Relaxed surfaces of AcNi2As2 (Pnma)

Miller indices refer to the conventional cell with roughly a = 8.8 Å, b = 4.2 Å, c = 10.2 Å. A slab's termination, or an adsorbate's site, needn't be the most stable one. Unless it was free, the lattice is the bulk crystal's, which may come from another functional.

A (100) slab with Ac3As2 beyond the crystal's formula (Ac12As20Ni18), relaxed in r2SCAN:
50
Lattice="8.2961 0 0 0 10.4163 0 0 0 28.1878" pbc="T T F"
As 3.157 9.842 8.68
As 7.216 9.846 8.669
Ni 5.189 9.366 9.564
Ac 1.038 1.452 9.76
Ac 5.186 1.745 9.785
Ac 3.097 6.961 9.996
Ac 7.274 6.965 9.991
As 1.036 4.58 10.581
As 5.186 4.697 10.686
Ni 3.148 9.924 11.121
Ni 7.225 9.918 11.112
Ni 3.099 3.865 11.432
Ni 7.27 3.87 11.435
As 1.038 8.79 11.628
As 5.186 8.764 11.764
As 3.114 1.628 12.184
As 7.255 1.621 12.18
Ni 1.034 6.477 12.194
Ni 5.187 6.519 12.285
Ni 1.032 0.464 12.682
Ni 5.187 0.478 12.726
As 3.099 5.734 13.065
As 7.271 5.741 13.079
Ac 1.019 3.482 13.933
Ac 5.204 3.496 13.945
Ac 3.092 8.704 14.243
Ac 7.277 8.691 14.255
As 1.025 0.533 15.108
As 5.197 0.526 15.123
Ni 3.109 5.686 15.462
Ni 7.264 5.672 15.505
Ni 3.109 1.311 15.903
Ni 7.262 1.269 15.994
As 1.041 6.829 16.008
As 5.182 6.836 16.004
As 3.11 3.555 16.424
As 7.258 3.582 16.559
Ni 1.026 9.079 16.753
Ni 5.197 9.073 16.755
Ni 1.071 4.71 17.076
Ni 5.148 4.716 17.067
As 3.111 9.905 17.501
As 7.26 9.788 17.607
Ac 1.022 1.757 18.197
Ac 5.199 1.753 18.192
Ac 7.258 6.66 18.427
Ac 3.11 6.953 18.402
Ni 3.107 4.158 18.624
As 1.08 4.638 19.518
As 5.139 4.634 19.508

A (100) slab with Ac4As6 beyond the crystal's formula (Ac12As22Ni16), relaxed in r2SCAN:
50
Lattice="8.2961 0 0 0 10.4163 0 0 0 29.4522" pbc="T T F"
As 5.184 8.799 8.528
As 3.122 9.812 9.383
As 7.247 9.811 9.38
Ac 5.185 1.446 10.448
Ac 1.037 1.426 10.489
Ac 3.17 6.919 10.577
Ac 7.199 6.919 10.578
As 1.039 4.54 11.212
As 5.183 4.54 11.294
Ni 3.122 9.857 11.834
Ni 7.247 9.854 11.829
Ni 3.093 3.774 12.068
Ni 7.277 3.779 12.059
As 1.038 8.713 12.278
As 5.184 8.696 12.348
Ni 1.041 6.423 12.794
As 3.111 1.544 12.876
As 7.259 1.543 12.868
Ni 5.181 6.409 12.869
Ni 1.033 0.369 13.372
Ni 5.189 0.383 13.361
As 3.095 5.659 13.667
As 7.275 5.662 13.658
Ac 1.03 3.403 14.59
Ac 5.192 3.415 14.588
Ac 3.104 8.623 14.864
Ac 7.266 8.611 14.863
As 1.021 0.454 15.794
As 5.201 0.451 15.785
Ni 3.107 5.591 16.091
Ni 7.263 5.577 16.08
Ni 3.115 1.201 16.583
As 1.037 6.751 16.584
As 5.185 6.752 16.576
Ni 7.256 1.215 16.658
As 3.112 3.488 17.104
As 7.258 3.505 17.174
Ni 1.02 8.987 17.393
Ni 5.203 8.982 17.384
Ni 1.049 4.645 17.623
Ni 5.174 4.649 17.618
As 3.113 9.748 18.158
As 7.257 9.748 18.24
Ac 1.097 1.71 18.874
Ac 5.126 1.711 18.875
Ac 7.259 6.634 18.963
Ac 3.111 6.654 19.004
As 1.049 4.603 20.073
As 5.174 4.604 20.069
As 3.112 3.591 20.924

A (100) slab with As4Ni4 beyond the crystal's formula (Ac10As24Ni24), relaxed in r2SCAN:
58
Lattice="8.2961 0 0 0 10.4163 0 0 0 28.7162" pbc="T T F"
Ac 7.254 6.83 8.172
As 1.028 4.591 8.92
As 5.19 4.596 8.926
Ni 3.11 9.903 9.543
Ni 7.258 9.882 9.536
Ni 3.107 3.911 9.642
As 1.037 8.81 9.637
As 5.183 8.809 9.642
Ni 7.26 3.872 9.722
As 7.259 1.633 10.245
As 3.11 1.657 10.246
Ni 1.056 6.533 10.315
Ni 5.169 6.536 10.332
Ni 1.038 0.516 10.713
Ni 5.183 0.517 10.713
As 3.109 5.773 11.189
As 7.263 5.789 11.177
Ac 1.049 3.509 12.121
Ac 5.172 3.506 12.112
Ac 3.11 8.706 12.247
Ac 7.259 8.725 12.272
As 1.041 0.57 13.161
As 5.181 0.565 13.163
Ni 3.103 5.655 13.602
Ni 7.268 5.667 13.564
Ni 3.114 1.336 14.021
Ni 7.256 1.329 14.024
As 5.176 6.83 14.048
As 1.046 6.829 14.066
As 3.12 3.587 14.668
As 7.25 3.587 14.65
Ni 1.04 9.087 14.692
Ni 5.182 9.081 14.695
Ni 5.193 4.762 15.115
Ni 1.028 4.749 15.152
As 7.256 9.847 15.555
As 3.115 9.851 15.553
Ac 1.037 1.691 16.444
Ac 5.186 1.71 16.469
Ac 3.124 6.911 16.604
Ac 7.247 6.907 16.595
As 1.033 4.627 17.539
As 5.187 4.643 17.527
Ni 3.113 9.9 18.004
Ni 7.259 9.9 18.003
Ni 3.127 3.881 18.384
Ni 7.24 3.883 18.401
As 1.037 8.784 18.471
As 5.187 8.76 18.47
Ni 1.037 6.544 18.994
As 3.113 1.607 19.074
As 7.259 1.606 19.079
Ni 5.189 6.505 19.074
Ni 1.038 0.535 19.18
Ni 5.186 0.513 19.173
As 3.106 5.82 19.79
As 7.269 5.825 19.796
Ac 1.042 3.586 20.544

A (100) slab with AcAs2 beyond the crystal's formula (Ac12As24Ni22), relaxed in r2SCAN:
58
Lattice="4.1481 0 0 0 20.8327 0 0 0 30.3902" pbc="T T F"
Ni 3.111 5.841 8.449
As 1.037 6.936 8.555
As 3.111 3.757 9.49
Ni 1.037 4.793 9.528
As 3.111 9.965 9.808
Ni 1.037 8.917 9.873
As 3.111 20.077 9.88
Ac 1.037 1.434 10.567
Ac 1.037 12.039 10.901
Ac 3.111 6.941 11.084
Ac 3.111 17.339 11.1
As 1.037 15.06 11.803
As 1.037 4.629 11.928
Ni 3.111 3.6 11.983
Ni 3.111 10.028 12.262
Ni 3.111 20.302 12.275
As 1.037 8.864 12.618
Ni 3.111 14.304 12.598
As 1.037 19.2 12.774
As 3.111 1.603 13.214
As 3.111 12.074 13.331
Ni 1.037 6.589 13.443
Ni 1.037 16.949 13.354
Ni 1.037 0.481 13.704
Ni 1.037 10.915 13.81
As 3.111 16.188 14.233
As 3.111 5.858 14.285
Ac 1.037 3.552 14.973
Ac 1.037 13.935 15.084
Ac 3.111 8.812 15.296
Ac 3.111 19.106 15.433
As 1.037 0.635 16.038
As 1.037 10.992 16.23
Ni 3.111 5.717 16.62
Ni 3.111 16.073 16.651
Ni 3.111 1.359 16.884
As 1.037 6.869 17.053
Ni 3.111 11.747 17.125
As 1.037 17.208 17.194
As 3.111 3.629 17.736
As 3.111 13.999 17.677
Ni 1.037 9.075 17.823
Ni 1.037 4.798 18.081
Ni 1.037 15.088 18.158
Ni 1.037 19.192 18.441
As 3.111 20.232 18.437
As 3.111 9.83 18.633
Ac 1.037 1.702 19.253
Ac 1.037 12.113 19.35
Ac 3.111 6.813 19.51
Ac 3.111 17.042 19.824
Ni 3.111 3.683 20.448
As 1.037 4.725 20.543
As 1.037 14.859 20.548
Ni 3.111 20.403 20.833
As 1.037 19.368 20.912
As 3.111 1.72 21.787
Ni 1.037 0.629 21.913

A (100) slab with As2 beyond the crystal's formula (Ac6As14Ni12), relaxed in r2SCAN:
32
Lattice="4.1481 0 0 0 10.4163 0 0 0 29.4522" pbc="T T F"
As 1.037 6.945 8.205
Ni 1.037 4.889 9.201
As 3.111 3.845 9.255
As 3.111 9.839 9.338
Ni 1.037 8.855 9.424
Ac 1.037 1.648 10.23
Ac 3.111 6.866 10.616
As 1.037 4.668 11.563
Ni 3.111 3.732 11.83
Ni 3.111 9.952 11.767
As 1.037 8.807 12.143
As 3.111 1.581 12.823
Ni 1.037 6.577 13.014
Ni 1.037 0.443 13.28
As 3.111 5.692 13.793
Ac 1.037 3.456 14.629
Ac 3.111 8.665 14.823
As 1.037 0.484 15.659
Ni 3.111 5.651 16.173
Ni 3.111 1.368 16.439
As 1.037 6.789 16.629
As 3.111 3.599 17.309
Ni 1.037 8.94 17.622
Ni 1.037 4.744 17.686
As 3.111 9.876 17.889
Ac 1.037 1.658 18.836
Ac 3.111 6.856 19.222
Ni 3.111 3.647 20.028
As 1.037 4.631 20.114
As 1.037 9.053 20.198
Ni 3.111 10.097 20.251
As 3.111 1.737 21.247
